Relaxed structures: Lu3IrO

In Lu3IrO, every Ir atom was replaced by Co, Mo or Rh. Each began in the structure of Lu3IrO, and the atoms and the lattice relaxed within its symmetry.

Lu3CoO (R-3c), relaxed in PBEsol (VASP):
{"group": "R-3c", "cell": {"a": 6.294, "c": 15.292}, "sites": [["Co", "6a", 0, 0, 0.25], ["Lu", "18e", 0, 0.3977, 0.25], ["O", "6b", 0, 0, 0]]}

Lu3MoO (R-3c), relaxed in PBEsol (VASP):
{"group": "R-3c", "cell": {"a": 6.418, "c": 15.611}, "sites": [["Lu", "18e", 0, 0.4543, 0.25], ["Mo", "6a", 0, 0, 0.25], ["O", "6b", 0, 0, 0]]}

Lu3RhO (R-3c), unstable to distortion according to a learned potential, relaxed in PBEsol (VASP):
{"group": "R-3c", "cell": {"a": 6.412, "c": 15.401}, "sites": [["Lu", "18e", 0, 0.4109, 0.25], ["O", "6b", 0, 0, 0], ["Rh", "6a", 0, 0, 0.25]]}
